Relaxed surfaces of CsZr6C4Bi3 (R-3m)

Miller indices refer to the conventional cell with roughly a = 6.8 Å, c = 47.5 Å. A slab's termination, or an adsorbate's site, needn't be the most stable one. Unless it was free, the lattice is the bulk crystal's, which may come from another functional.

A (0001) slab (6 Bi, 8 C, 2 Cs and 12 Zr atoms, net moment 1.8 μB), relaxed in r2SCAN:
28
Lattice="6.7667 0 0 -3.3833 5.8601 0 0 0 30.4608" pbc="T T F"
Cs 0 0 8.324
Bi 3.383 0.02 10.193
Bi 1.709 2.92 10.193
Bi 5.058 2.92 10.193
Zr 1.678 0.969 12.665
Zr 5.089 0.969 12.665
Zr 0 3.907 12.668
Zr 3.383 3.923 12.665
C 0 1.958 13.834
C 3.383 1.953 13.793
C -1.688 4.881 13.834
C 1.688 4.881 13.834
Zr 0 0 15.23
Zr 3.383 0 15.23
Zr -1.692 2.93 15.23
Zr 1.692 2.93 15.23
C 1.695 0.979 16.626
C 5.071 0.979 16.626
C 3.383 3.902 16.626
C 0 3.907 16.668
Zr 0 1.937 17.796
Zr 3.383 1.953 17.793
Zr -1.706 4.891 17.796
Zr 1.706 4.891 17.796
Bi -1.675 2.94 20.268
Bi 1.675 2.94 20.268
Bi 0 5.84 20.268
Cs 0 0 22.137

A (0001) slab with Bi6C8Zr12 beyond the crystal's formula (24 Bi, 32 C, 6 Cs and 48 Zr atoms, net moment 7 μB), relaxed in r2SCAN:
110
Lattice="6.7667 0 0 0 11.7202 0 0 0 46.2287" pbc="T T F"
Cs 0 0.002 8.22
Bi 0 5.891 10.14
Bi 3.383 0.041 10.189
Bi 1.734 2.976 10.166
Bi 5.032 2.976 10.166
Bi 1.683 8.724 10.162
Bi 5.083 8.724 10.162
Zr 1.678 0.975 12.664
Zr 5.089 0.975 12.664
Zr 0 3.912 12.665
Zr 3.383 3.921 12.672
Zr 1.7 6.83 12.668
Zr 5.067 6.83 12.668
Zr 0 9.78 12.661
Zr 3.383 9.763 12.664
C 0 1.961 13.834
C 3.383 1.956 13.798
C 1.687 4.883 13.837
C 5.079 4.883 13.837
C 0 7.814 13.799
C 3.383 7.818 13.833
C 1.695 10.744 13.827
C 5.072 10.744 13.827
Zr 0 0.001 15.228
Zr 3.383 0.001 15.228
Zr 1.69 2.932 15.23
Zr 5.077 2.932 15.23
Zr 0 5.862 15.232
Zr 3.383 5.863 15.232
Zr 1.692 8.793 15.229
Zr 5.074 8.793 15.229
C 1.697 0.982 16.628
C 5.07 0.982 16.628
C 3.383 3.903 16.631
C 1.686 6.843 16.63
C 5.08 6.843 16.63
C 0 9.764 16.627
C 0 3.909 16.671
C 3.383 9.77 16.667
Zr 0 1.937 17.795
Zr 3.383 1.956 17.795
Zr 1.706 4.894 17.795
Zr 5.06 4.894 17.795
Zr 0 7.818 17.797
Zr 3.383 7.8 17.795
Zr 1.677 10.754 17.792
Zr 5.09 10.754 17.792
Bi 1.673 2.941 20.27
Bi 5.094 2.941 20.27
Bi 0 5.842 20.273
Bi 1.711 8.802 20.27
Bi 5.056 8.802 20.27
Bi 3.383 11.7 20.271
Cs 0 0 22.272
Cs 3.383 5.86 22.273
Cs 0 3.907 23.956
Cs 3.383 9.767 23.956
Bi 1.673 0.966 25.959
Bi 5.094 0.966 25.959
Bi 3.383 3.927 25.958
Bi 1.711 6.825 25.959
Bi 5.056 6.825 25.959
Bi 0 9.785 25.956
Zr 0 1.969 28.434
Zr 3.383 1.95 28.433
Zr 1.677 4.873 28.436
Zr 5.09 4.873 28.436
Zr 0 7.809 28.432
Zr 3.383 7.827 28.434
Zr 1.706 10.733 28.434
Zr 5.06 10.733 28.434
C 3.383 0.004 29.598
C 1.697 2.925 29.601
C 5.07 2.925 29.601
C 0 5.863 29.602
C 3.383 5.857 29.561
C 1.686 8.784 29.599
C 5.08 8.784 29.599
C 0 11.718 29.558
Zr 1.69 0.974 30.998
Zr 5.077 0.974 30.998
Zr 0 3.905 31.001
Zr 3.383 3.906 31.001
Zr 1.692 6.834 30.999
Zr 5.074 6.834 30.999
Zr 0 9.765 30.996
Zr 3.383 9.764 30.997
C 0 1.946 32.395
C 3.383 1.951 32.43
C 1.695 4.883 32.402
C 5.072 4.883 32.402
C 0 7.813 32.429
C 3.383 7.809 32.396
C 1.687 10.744 32.391
C 5.079 10.744 32.391
Zr 1.678 2.931 33.565
Zr 5.089 2.931 33.565
Zr 0 5.847 33.568
Zr 3.383 5.864 33.565
Zr 1.7 8.797 33.56
Zr 5.067 8.797 33.56
Zr 0 11.715 33.563
Zr 3.383 11.706 33.557
Bi 3.383 3.865 36.039
Bi 1.734 0.931 36.062
Bi 5.032 0.931 36.062
Bi 1.683 6.902 36.067
Bi 5.083 6.902 36.067
Bi 0 9.736 36.089
Cs 0 3.905 38.009

A (0001) slab (12 Bi, 16 C, 4 Cs and 24 Zr atoms, net moment 4.2 μB), relaxed in r2SCAN:
56
Lattice="6.7667 0 0 0 11.7202 0 0 0 33.8352" pbc="T T F"
Cs 0 11.188 8.645
Cs 0 4.011 10.064
Bi 1.692 0.928 11.863
Bi 5.075 0.928 11.863
Bi 3.383 3.955 11.874
Bi 1.742 6.884 11.864
Bi 5.025 6.884 11.864
Bi 0 9.744 11.916
Zr 0 1.969 14.344
Zr 3.383 1.953 14.343
Zr 1.676 4.882 14.351
Zr 5.09 4.882 14.351
Zr 0 7.807 14.361
Zr 3.383 7.832 14.361
Zr 1.708 10.731 14.36
Zr 5.058 10.731 14.36
C 0 0 15.476
C 3.383 0.008 15.518
C 1.696 2.929 15.511
C 5.071 2.929 15.511
C 0 5.861 15.526
C 3.383 5.86 15.484
C 1.686 8.787 15.528
C 5.081 8.787 15.528
Zr 1.692 0.979 16.913
Zr 5.074 0.979 16.913
Zr 0 3.907 16.918
Zr 3.383 3.907 16.918
Zr 1.692 6.835 16.923
Zr 5.074 6.835 16.923
Zr 0 9.767 16.918
Zr 3.383 9.767 16.918
C 0 1.952 18.309
C 1.696 4.884 18.324
C 5.071 4.884 18.324
C 3.383 7.805 18.317
C 1.686 10.747 18.308
C 5.081 10.747 18.308
C 3.383 1.953 18.351
C 0 7.814 18.359
Zr 0 0.006 19.474
Zr 1.676 2.931 19.485
Zr 5.09 2.931 19.485
Zr 0 5.844 19.491
Zr 3.383 5.861 19.493
Zr 1.708 8.802 19.476
Zr 5.058 8.802 19.476
Zr 3.383 11.702 19.474
Bi 0 9.789 21.919
Bi 1.742 0.93 21.971
Bi 5.025 0.93 21.971
Bi 3.383 3.858 21.961
Bi 1.692 6.886 21.973
Bi 5.075 6.886 21.973
Cs 0 3.802 23.771
Cs 0 8.346 25.19

A (0001) slab with Cs2 beyond the crystal's formula (12 Bi, 16 C, 6 Cs and 24 Zr atoms, net moment 2.5 μB), relaxed in r2SCAN:
58
Lattice="6.7667 0 0 0 11.7202 0 0 0 33.8352" pbc="T T F"
Cs 0 11.718 8.463
Cs 0 4.039 10.024
Cs 3.383 9.645 10.124
Bi 1.678 0.984 11.879
Bi 5.088 0.984 11.879
Bi 3.383 3.928 11.875
Bi 1.707 6.813 11.899
Bi 5.06 6.813 11.899
Bi 0 9.774 11.893
Zr 0 1.973 14.354
Zr 3.383 1.954 14.351
Zr 1.677 4.874 14.357
Zr 5.09 4.874 14.357
Zr 0 7.811 14.359
Zr 3.383 7.828 14.356
Zr 1.706 10.735 14.352
Zr 5.06 10.735 14.352
C 0 0.001 15.476
C 3.383 0.006 15.518
C 1.697 2.924 15.522
C 5.07 2.924 15.522
C 0 5.864 15.525
C 3.383 5.858 15.482
C 1.687 8.79 15.521
C 5.08 8.79 15.521
Zr 1.692 0.977 16.918
Zr 5.075 0.977 16.918
Zr 0 3.906 16.92
Zr 3.383 3.904 16.918
Zr 1.692 6.837 16.918
Zr 5.075 6.837 16.918
Zr 0 9.769 16.917
Zr 3.383 9.768 16.915
C 0 1.947 18.317
C 1.697 4.884 18.314
C 5.07 4.884 18.314
C 3.383 7.809 18.31
C 1.686 10.749 18.313
C 5.08 10.749 18.313
C 3.383 1.953 18.359
C 0 7.815 18.353
Zr 0 0 19.484
Zr 1.677 2.938 19.483
Zr 5.09 2.938 19.483
Zr 0 5.845 19.48
Zr 3.383 5.862 19.476
Zr 1.706 8.8 19.478
Zr 5.06 8.8 19.478
Zr 3.383 11.7 19.481
Bi 3.383 3.9 21.942
Bi 1.676 6.861 21.936
Bi 5.09 6.861 21.936
Bi 1.705 0.97 21.956
Bi 5.062 0.97 21.956
Bi 0 9.745 21.96
Cs 0 4.029 23.711
Cs 3.383 9.635 23.812
Cs 3.383 1.956 25.372

A (0001) slab with Bi6C8Zr12 beyond the crystal's formula (12 Bi, 16 C, 2 Cs and 24 Zr atoms, net moment 3.1 μB), relaxed in r2SCAN:
54
Lattice="6.7667 0 0 -3.3833 5.8601 0 0 0 42.2241" pbc="T T F"
Bi 3.383 0.042 8.131
Bi 1.728 2.909 8.131
Bi 5.038 2.909 8.131
Zr 1.688 0.974 10.663
Zr 5.079 0.974 10.663
Zr 0 3.907 10.654
Zr 3.383 3.911 10.663
C 0 1.956 11.824
C 3.383 1.953 11.8
C -1.69 4.882 11.824
C 1.69 4.882 11.824
Zr 0 0 13.223
Zr -1.689 2.932 13.224
Zr 1.689 2.932 13.224
Zr 0 5.857 13.224
C 1.697 0.98 14.623
C 5.07 0.98 14.623
C 3.383 3.901 14.623
C 0 3.907 14.664
Zr 0 1.937 15.788
Zr 3.383 1.953 15.79
Zr -1.706 4.892 15.788
Zr 1.706 4.892 15.788
Bi -1.673 2.941 18.266
Bi 1.673 2.941 18.266
Bi 0 5.838 18.266
Cs 0 0 20.27
Cs 0 3.907 21.954
Bi 1.673 0.966 23.958
Bi 5.094 0.966 23.958
Bi 3.383 3.928 23.958
Zr 0 1.97 26.437
Zr 3.383 1.953 26.434
Zr -1.677 4.875 26.437
Zr 1.677 4.875 26.437
C 0 0 27.56
C 3.383 0.006 27.601
C 1.697 2.927 27.601
C 5.07 2.927 27.601
Zr 1.689 0.975 29
Zr 5.078 0.975 29
Zr 0 3.907 29.001
Zr 3.383 3.91 29
C 0 1.951 30.4
C 3.383 1.953 30.424
C -1.694 4.885 30.4
C 1.694 4.885 30.4
Zr 0 0 31.57
Zr -1.688 2.932 31.561
Zr 1.688 2.932 31.561
Zr 0 5.856 31.561
Bi 1.728 0.998 34.093
Bi 5.038 0.998 34.093
Bi 3.383 3.865 34.093
